Relaxed structures: P42/mnm Ti2N(110) on Fm-3m Cu(110)

4 cells of Ti2N(110) on 9 of Cu(110), with [1-1-1] along [1-10]; the film is strained by +0.0% and −3.9% in the plane and +1.2% along its normal. The learned potential PET-MAD placed the film on the substrate, for up to three pairs of terminations. DFT then relaxed up to 6 Å on each side of the interface, with the rest of the substrate held and the rest of the film rigid, and the same atoms of each slab alone.

The interface (90 Cu, 32 N and 64 Ti atoms), relaxed in r2SCAN+rVV10:
186
Lattice="-7.5718 0 0 -2.5239 -10.7081 0 0 0 38.4" pbc="T T F"
Cu -8.83 -8.925 6.664
Cu -6.306 -8.925 6.664
Cu -3.782 -8.925 6.664
Cu -8.83 -5.356 6.664
Cu -6.306 -5.356 6.664
Cu -3.782 -5.356 6.664
Cu -6.306 -1.787 6.664
Cu -3.782 -1.787 6.664
Cu -1.258 -1.787 6.664
Cu -7.568 -7.141 7.799
Cu -5.044 -7.141 7.799
Cu -2.52 -7.141 7.799
Cu -7.568 -3.571 7.799
Cu -5.044 -3.571 7.799
Cu -2.52 -3.571 7.799
Cu -7.568 -0.002 7.799
Cu -5.044 -0.002 7.799
Cu -2.52 -0.002 7.799
Cu -8.829 -8.923 9.096
Cu -6.305 -8.923 9.096
Cu -3.781 -8.923 9.096
Cu -8.829 -5.354 9.096
Cu -6.305 -5.354 9.096
Cu -3.781 -5.354 9.096
Cu -6.305 -1.784 9.096
Cu -3.781 -1.784 9.096
Cu -1.257 -1.784 9.096
Cu -7.57 -7.139 10.331
Cu -5.046 -7.139 10.331
Cu -2.523 -7.139 10.331
Cu -7.57 -3.57 10.331
Cu -5.046 -3.57 10.331
Cu -2.523 -3.57 10.331
Cu -7.57 0 10.331
Cu -5.046 0 10.331
Cu -2.523 0 10.331
Cu -8.834 -8.924 11.569
Cu -6.31 -8.924 11.569
Cu -3.786 -8.924 11.569
Cu -6.31 -5.354 11.569
Cu -3.786 -5.354 11.569
Cu -1.262 -5.354 11.569
Cu -6.31 -1.785 11.569
Cu -3.786 -1.785 11.569
Cu -1.262 -1.785 11.569
Cu -10.093 -10.699 12.844
Cu -7.573 -7.119 12.825
Cu -5.035 -7.119 12.841
Cu -2.531 -7.144 12.839
Cu -5.042 -3.592 12.834
Cu -2.514 -3.57 12.843
Cu -5.046 -0.012 12.751
Cu -7.584 -3.598 12.857
Cu -2.531 -0.035 12.867
Cu -6.294 -8.903 14.005
Cu -6.326 -1.833 14.018
Cu -3.815 -8.954 14.097
Cu -8.825 -8.878 14.083
Cu -8.836 -5.375 14.115
Cu -6.298 -5.357 14.104
Cu -3.754 -5.35 14.097
Cu -3.796 -1.861 14.144
Cu -1.244 -1.783 14.108
Cu -7.598 -10.7 15.091
Cu -7.512 -7.087 15.345
Cu -10.064 -10.633 15.354
Cu -2.504 -7.209 15.36
Cu -4.964 -7.116 15.377
Cu -5.061 -3.661 15.381
Cu -2.467 -3.574 15.376
Cu -2.612 -0.116 15.433
Cu -7.586 -3.637 15.454
Cu -6.23 -8.875 16.37
Cu -6.351 -1.783 16.385
Cu -3.831 -9.086 16.631
Cu -3.649 -5.405 16.59
Cu -1.187 -1.67 16.615
Cu -8.673 -8.737 16.719
Cu -8.804 -5.446 16.652
Cu -6.223 -5.408 16.687
Cu -3.843 -2.199 16.843
Cu -4.888 -0.077 17.358
Cu -2.782 -7.321 17.854
Cu -1.995 -3.547 17.867
Cu -9.698 -10.487 17.977
Cu -7.645 -6.8 18.132
Cu -2.727 -0.559 18.209
Cu -4.683 -4.287 18.272
Cu -5.766 -2.148 18.543
Cu -6.49 -8.918 18.602
Ti -5.208 -6.741 18.999
Ti -7.139 -4.295 19.012
Ti -4.047 -9.374 19.199
Ti -0.638 -1.638 19.19
Ti -8.83 -8.294 19.718
Ti -2.367 -5.503 19.651
Ti -3.493 -2.732 19.748
Ti -4.941 -0.171 19.831
N -5.515 -6.833 21.099
N -1.74 -6.849 21.084
Ti -7.423 -6.099 21.087
Ti -4.895 -4.935 21.096
N -6.803 -4.2 21.108
N -3.003 -4.179 21.105
Ti -9.946 -10.313 21.245
N -8.068 -9.522 21.176
N -4.277 -9.514 21.21
Ti -6.154 -8.723 21.17
Ti -3.613 -7.602 21.23
Ti -1.133 -3.422 21.23
Ti -6.168 -2.309 21.17
N -4.262 -1.499 21.181
N -0.473 -1.513 21.211
Ti -2.373 -0.714 21.224
Ti -8.664 -8.168 22.598
Ti -2.373 -5.516 22.59
Ti -3.653 -2.855 22.603
Ti -4.899 -0.159 22.62
Ti -5.536 -6.845 23.221
Ti -6.79 -4.188 23.221
Ti -4.27 -9.53 23.258
Ti -0.484 -1.502 23.259
Ti -9.332 -10.084 24.68
Ti -6.777 -8.978 24.682
N -8.685 -8.193 24.68
N -4.9 -8.193 24.678
Ti -3.023 -7.407 24.68
Ti -8.039 -6.301 24.682
N -6.162 -5.515 24.678
N -2.375 -5.516 24.68
Ti -4.285 -4.73 24.68
Ti -1.729 -3.624 24.682
N -7.424 -2.838 24.678
N -3.637 -2.839 24.68
Ti -5.546 -2.053 24.68
Ti -2.991 -0.947 24.682
N -4.899 -0.162 24.68
N -1.114 -0.161 24.678
Ti -4.267 -9.531 26.124
Ti -5.529 -6.854 26.124
Ti -6.79 -4.177 26.124
Ti -0.481 -1.5 26.124
Ti -8.685 -8.194 26.767
Ti -2.375 -5.517 26.767
Ti -3.637 -2.84 26.767
Ti -4.899 -0.163 26.767
Ti -9.929 -10.314 28.178
N -8.056 -9.534 28.186
N -4.27 -9.533 28.192
Ti -6.182 -8.752 28.174
Ti -3.619 -7.637 28.178
N -5.532 -6.856 28.192
N -1.746 -6.856 28.186
Ti -7.444 -6.075 28.174
Ti -4.881 -4.96 28.178
N -6.794 -4.179 28.192
N -3.008 -4.179 28.186
Ti -1.134 -3.398 28.174
Ti -6.143 -2.283 28.178
N -4.27 -1.502 28.186
N -0.484 -1.502 28.192
Ti -2.396 -0.721 28.174
Ti -8.685 -8.195 29.636
Ti -2.376 -5.518 29.636
Ti -3.638 -2.841 29.636
Ti -4.899 -0.164 29.636
Ti -4.271 -9.533 30.271
Ti -5.533 -6.856 30.271
Ti -6.795 -4.179 30.271
Ti -0.485 -1.502 30.271
Ti -9.346 -10.095 31.591
Ti -6.769 -8.973 31.593
N -4.904 -8.197 31.594
Ti -3.036 -7.418 31.591
Ti -8.031 -6.296 31.593
N -6.166 -5.52 31.594
Ti -4.298 -4.741 31.591
Ti -1.721 -3.619 31.593
N -7.428 -2.843 31.594
Ti -5.56 -2.064 31.591
Ti -2.983 -0.942 31.593
N -1.118 -0.166 31.594
N -8.689 -8.196 31.822
N -2.379 -5.519 31.822
N -3.641 -2.842 31.822
N -4.903 -0.165 31.822

The strained slab of P42/mnm Ti2N(110) alone (32 N and 64 Ti atoms), relaxed in r2SCAN+rVV10:
96
Lattice="-7.5718 0 0 -2.5239 -10.7081 0 0 0 25.6" pbc="T T F"
Ti -4.276 -9.577 6.52
Ti -5.538 -6.9 6.52
Ti -6.8 -4.223 6.52
Ti -0.49 -1.546 6.52
Ti -8.663 -8.226 7.018
Ti -2.353 -5.549 7.018
Ti -3.615 -2.872 7.018
Ti -4.877 -0.195 7.018
Ti -9.919 -10.344 8.434
N -8.041 -9.568 8.36
Ti -6.165 -8.792 8.449
Ti -3.609 -7.667 8.434
N -1.732 -6.891 8.36
Ti -7.427 -6.115 8.449
Ti -4.871 -4.99 8.434
N -2.993 -4.214 8.36
Ti -1.117 -3.438 8.449
Ti -6.133 -2.313 8.434
N -4.255 -1.537 8.36
Ti -2.379 -0.761 8.449
N -4.254 -9.567 8.51
N -5.516 -6.89 8.51
N -6.778 -4.213 8.51
N -0.469 -1.536 8.51
Ti -8.674 -8.231 9.862
Ti -2.364 -5.554 9.862
Ti -3.626 -2.877 9.862
Ti -4.888 -0.2 9.862
Ti -4.252 -9.566 10.533
Ti -5.514 -6.889 10.533
Ti -6.775 -4.212 10.533
Ti -0.466 -1.535 10.533
Ti -9.317 -10.12 11.957
Ti -6.762 -9.014 11.96
N -8.67 -8.229 11.957
N -4.885 -8.229 11.956
Ti -3.007 -7.443 11.957
Ti -8.024 -6.337 11.96
N -6.147 -5.551 11.956
N -2.36 -5.552 11.957
Ti -4.269 -4.766 11.957
Ti -1.714 -3.66 11.96
N -7.409 -2.874 11.956
N -3.622 -2.875 11.957
Ti -5.531 -2.089 11.957
Ti -2.976 -0.983 11.96
N -4.884 -0.198 11.957
N -1.099 -0.197 11.956
Ti -4.251 -9.567 13.402
Ti -5.513 -6.89 13.402
Ti -6.775 -4.213 13.402
Ti -0.465 -1.536 13.402
Ti -8.669 -8.23 14.044
Ti -2.36 -5.553 14.044
Ti -3.622 -2.876 14.044
Ti -4.884 -0.199 14.044
Ti -9.914 -10.35 15.456
N -8.04 -9.57 15.463
N -4.254 -9.569 15.47
Ti -6.167 -8.789 15.452
Ti -3.604 -7.673 15.456
N -5.516 -6.892 15.47
N -1.731 -6.893 15.463
Ti -7.429 -6.112 15.452
Ti -4.866 -4.996 15.456
N -6.778 -4.215 15.47
N -2.993 -4.215 15.463
Ti -1.119 -3.434 15.452
Ti -6.128 -2.319 15.456
N -4.255 -1.538 15.463
N -0.468 -1.538 15.47
Ti -2.381 -0.757 15.452
Ti -8.67 -8.231 16.914
Ti -2.36 -5.554 16.914
Ti -3.622 -2.877 16.914
Ti -4.884 -0.2 16.914
Ti -4.256 -9.569 17.549
Ti -5.518 -6.892 17.549
Ti -6.78 -4.215 17.549
Ti -0.47 -1.538 17.549
Ti -9.331 -10.131 18.868
Ti -6.754 -9.009 18.87
N -4.888 -8.233 18.872
Ti -3.021 -7.454 18.868
Ti -8.016 -6.332 18.87
N -6.15 -5.556 18.872
Ti -4.283 -4.777 18.868
Ti -1.706 -3.655 18.87
N -7.412 -2.879 18.872
Ti -5.545 -2.1 18.868
Ti -2.968 -0.978 18.87
N -1.103 -0.202 18.872
N -8.674 -8.232 19.1
N -2.364 -5.555 19.1
N -3.626 -2.878 19.1
N -4.888 -0.201 19.1

The interface (90 Cu, 32 N and 64 Ti atoms), relaxed in r2SCAN+rVV10:
186
Lattice="-7.5718 0 0 -2.5239 -10.7081 0 0 0 40.32" pbc="T T F"
Cu -8.83 -8.925 7.356
Cu -6.306 -8.925 7.356
Cu -3.782 -8.925 7.356
Cu -8.83 -5.356 7.356
Cu -6.306 -5.356 7.356
Cu -3.782 -5.356 7.356
Cu -6.306 -1.787 7.356
Cu -3.782 -1.787 7.356
Cu -1.258 -1.787 7.356
Cu -7.568 -7.141 8.491
Cu -5.044 -7.141 8.491
Cu -2.52 -7.141 8.491
Cu -7.568 -3.571 8.491
Cu -5.044 -3.571 8.491
Cu -2.52 -3.571 8.491
Cu -7.568 -0.002 8.491
Cu -5.044 -0.002 8.491
Cu -2.52 -0.002 8.491
Cu -8.829 -8.923 9.788
Cu -6.305 -8.923 9.788
Cu -3.781 -8.923 9.788
Cu -8.829 -5.354 9.788
Cu -6.305 -5.354 9.788
Cu -3.781 -5.354 9.788
Cu -6.305 -1.784 9.788
Cu -3.781 -1.784 9.788
Cu -1.257 -1.784 9.788
Cu -7.57 -7.139 11.023
Cu -5.046 -7.139 11.023
Cu -2.523 -7.139 11.023
Cu -7.57 -3.57 11.023
Cu -5.046 -3.57 11.023
Cu -2.523 -3.57 11.023
Cu -7.57 0 11.023
Cu -5.046 0 11.023
Cu -2.523 0 11.023
Cu -8.834 -8.924 12.261
Cu -6.31 -8.924 12.261
Cu -3.786 -8.924 12.261
Cu -6.31 -5.354 12.261
Cu -3.786 -5.354 12.261
Cu -1.262 -5.354 12.261
Cu -6.31 -1.785 12.261
Cu -3.786 -1.785 12.261
Cu -1.262 -1.785 12.261
Cu -7.582 -7.128 13.536
Cu -5.045 -7.127 13.501
Cu -2.521 -7.137 13.518
Cu -7.577 -3.573 13.536
Cu -5.054 -3.581 13.54
Cu -2.516 -3.561 13.543
Cu -5.064 -0.012 13.496
Cu -2.511 -0.02 13.491
Cu -0.002 -0.011 13.577
Cu -6.335 -8.93 14.694
Cu -3.803 -1.796 14.746
Cu -8.844 -8.926 14.818
Cu -3.762 -8.911 14.756
Cu -6.302 -5.373 14.794
Cu -3.782 -5.349 14.769
Cu -1.259 -5.345 14.787
Cu -6.327 -1.815 14.777
Cu -1.248 -1.792 14.879
Cu -7.659 -10.697 15.938
Cu -5.014 -10.644 15.904
Cu -5.063 -7.246 15.967
Cu -2.435 -7.115 16.002
Cu -7.597 -7.174 16.088
Cu -7.584 -3.632 16.051
Cu -5.054 -3.582 16.138
Cu -2.54 -3.566 16.082
Cu -2.559 -10.662 16.207
Cu -6.41 -9.007 17.149
Cu -3.832 -5.572 17.191
Cu -6.438 -1.8 17.202
Cu -3.73 -1.557 17.166
Cu -3.535 -8.726 17.285
Cu -6.309 -5.544 17.276
Cu -1.291 -5.323 17.378
Cu -1.29 -1.994 17.688
Cu -8.733 -8.655 17.858
Cu -4.763 -10.382 18.251
Cu -3.573 -3.544 18.307
Cu -5.179 -0.124 18.374
Cu -5.201 -7.426 18.476
Cu -7.193 -3.775 18.502
Cu -2.625 -6.91 18.756
Cu -7.522 -0.035 18.863
Cu -4.995 -5.171 19.294
Cu -5.426 -2.395 19.264
Ti -7.736 -6.503 19.587
Ti -1.689 -4 19.749
Ti -6.594 -9.203 19.753
Ti -3.011 -1.324 19.77
N -9.818 -10.573 20.983
Ti -4.125 -9.789 21.031
Ti -9.202 -8.678 20.989
Ti -7.881 -1.791 21.021
N -6.018 -10.591 21.142
N -7.293 -7.882 21.08
N -3.489 -7.913 21.112
N -8.52 -5.27 21.118
N -2.199 -2.572 21.123
Ti -5.358 -7.138 21.182
Ti -2.869 -6.021 21.229
N -4.755 -5.238 21.241
Ti -6.653 -4.42 21.192
N -6.001 -2.537 21.178
Ti -5.412 -0.623 21.19
Ti -4.104 -3.358 21.299
Ti -7.916 -6.593 22.539
Ti -6.661 -9.239 22.552
Ti -1.56 -3.884 22.569
Ti -2.804 -1.195 22.567
Ti -9.843 -10.601 23.191
Ti -3.504 -7.93 23.238
Ti -4.792 -5.252 23.292
Ti -6.063 -2.562 23.261
N -6.666 -9.259 24.645
N -2.872 -9.264 24.644
Ti -8.567 -8.489 24.645
N -7.932 -6.586 24.645
Ti -2.252 -5.807 24.633
Ti -3.511 -3.123 24.623
Ti -4.777 -0.454 24.63
Ti -4.759 -10.023 24.665
Ti -6.028 -7.355 24.653
N -4.135 -6.593 24.672
Ti -7.283 -4.686 24.663
N -5.405 -3.895 24.681
N -1.613 -3.904 24.654
Ti -0.972 -1.995 24.68
N -6.672 -1.209 24.652
N -2.875 -1.221 24.652
Ti -9.818 -10.594 26.099
Ti -3.508 -7.917 26.099
Ti -4.77 -5.24 26.099
Ti -6.032 -2.563 26.099
Ti -6.664 -9.257 26.741
Ti -7.926 -6.58 26.741
Ti -1.616 -3.903 26.741
Ti -2.878 -1.226 26.741
N -9.819 -10.595 28.17
N -6.034 -10.597 28.162
Ti -4.155 -9.813 28.164
Ti -9.175 -8.701 28.162
N -7.296 -7.92 28.162
N -3.509 -7.918 28.17
Ti -5.417 -7.136 28.164
Ti -2.865 -6.024 28.162
N -8.558 -5.243 28.162
N -4.771 -5.242 28.17
Ti -6.679 -4.46 28.164
Ti -4.127 -3.347 28.162
N -6.033 -2.564 28.17
N -2.248 -2.566 28.162
Ti -7.941 -1.782 28.164
Ti -5.389 -0.67 28.162
Ti -6.663 -9.259 29.594
Ti -7.925 -6.582 29.594
Ti -1.615 -3.905 29.594
Ti -2.877 -1.228 29.594
Ti -9.82 -10.597 30.252
Ti -3.51 -7.92 30.252
Ti -4.772 -5.243 30.252
Ti -6.034 -2.566 30.252
Ti -4.775 -10.051 31.638
Ti -8.552 -8.469 31.642
Ti -6.037 -7.374 31.638
Ti -2.242 -5.792 31.642
Ti -7.299 -4.697 31.638
Ti -3.504 -3.115 31.642
Ti -0.989 -2.02 31.638
Ti -4.766 -0.438 31.642
N -6.665 -9.261 31.738
N -2.877 -9.259 31.696
N -7.927 -6.584 31.738
N -4.139 -6.582 31.696
N -5.401 -3.905 31.696
N -1.618 -3.907 31.738
N -6.663 -1.228 31.696
N -2.88 -1.23 31.738
Ti -9.827 -10.602 33.028
Ti -3.517 -7.925 33.028
Ti -4.779 -5.248 33.028
Ti -6.041 -2.571 33.028

The strained slab of P42/mnm Ti2N(110) alone (32 N and 64 Ti atoms), relaxed in r2SCAN+rVV10:
96
Lattice="-7.5718 0 0 -2.5239 -10.7081 0 0 0 26.88" pbc="T T F"
Ti -6.664 -9.275 6.858
Ti -7.926 -6.598 6.858
Ti -1.616 -3.921 6.858
Ti -2.878 -1.244 6.858
N -9.818 -10.613 8.088
N -3.508 -7.936 8.088
N -4.77 -5.259 8.088
N -6.032 -2.582 8.088
N -6.032 -10.613 8.19
Ti -4.119 -9.829 8.154
Ti -9.206 -8.72 8.158
N -7.294 -7.936 8.19
Ti -5.381 -7.152 8.154
Ti -2.896 -6.043 8.158
N -8.556 -5.259 8.19
Ti -6.643 -4.475 8.154
Ti -4.158 -3.365 8.158
N -2.246 -2.582 8.19
Ti -7.905 -1.798 8.154
Ti -5.42 -0.688 8.158
Ti -6.662 -9.274 9.604
Ti -7.924 -6.597 9.604
Ti -1.614 -3.92 9.604
Ti -2.876 -1.243 9.604
Ti -9.82 -10.614 10.251
Ti -3.51 -7.937 10.251
Ti -4.772 -5.26 10.251
Ti -6.034 -2.583 10.251
Ti -4.758 -10.047 11.687
N -6.664 -9.275 11.682
N -2.878 -9.275 11.676
Ti -8.569 -8.502 11.685
Ti -6.02 -7.37 11.687
N -7.926 -6.598 11.682
N -4.14 -6.598 11.676
Ti -2.26 -5.825 11.685
Ti -7.282 -4.693 11.687
N -5.402 -3.921 11.676
N -1.616 -3.921 11.682
Ti -3.522 -3.148 11.685
Ti -0.972 -2.016 11.687
N -6.664 -1.244 11.676
N -2.878 -1.244 11.682
Ti -4.784 -0.471 11.685
Ti -9.818 -10.612 13.122
Ti -3.508 -7.935 13.122
Ti -4.77 -5.258 13.122
Ti -6.032 -2.581 13.122
Ti -6.665 -9.275 13.765
Ti -7.926 -6.598 13.765
Ti -1.617 -3.921 13.765
Ti -2.879 -1.244 13.765
N -9.82 -10.614 15.193
N -6.034 -10.615 15.185
Ti -4.155 -9.832 15.187
Ti -9.175 -8.719 15.186
N -7.296 -7.938 15.185
N -3.51 -7.937 15.193
Ti -5.417 -7.155 15.187
Ti -2.865 -6.042 15.186
N -8.558 -5.261 15.185
N -4.772 -5.26 15.193
Ti -6.679 -4.478 15.187
Ti -4.127 -3.365 15.186
N -6.034 -2.583 15.193
N -2.248 -2.584 15.185
Ti -7.941 -1.801 15.187
Ti -5.389 -0.688 15.186
Ti -6.664 -9.277 16.617
Ti -7.926 -6.6 16.617
Ti -1.616 -3.923 16.617
Ti -2.878 -1.246 16.617
Ti -9.82 -10.615 17.276
Ti -3.51 -7.938 17.276
Ti -4.772 -5.261 17.276
Ti -6.034 -2.584 17.276
Ti -4.776 -10.069 18.661
N -2.878 -9.277 18.719
Ti -8.552 -8.487 18.666
Ti -6.038 -7.392 18.661
N -4.14 -6.6 18.719
Ti -2.243 -5.81 18.666
Ti -7.3 -4.715 18.661
N -5.402 -3.923 18.719
Ti -3.504 -3.133 18.666
Ti -0.99 -2.038 18.661
N -6.664 -1.246 18.719
Ti -4.766 -0.456 18.666
N -6.666 -9.279 18.761
N -7.928 -6.602 18.761
N -1.618 -3.925 18.761
N -2.88 -1.248 18.761
Ti -9.827 -10.62 20.051
Ti -3.517 -7.943 20.051
Ti -4.779 -5.266 20.051
Ti -6.041 -2.589 20.051
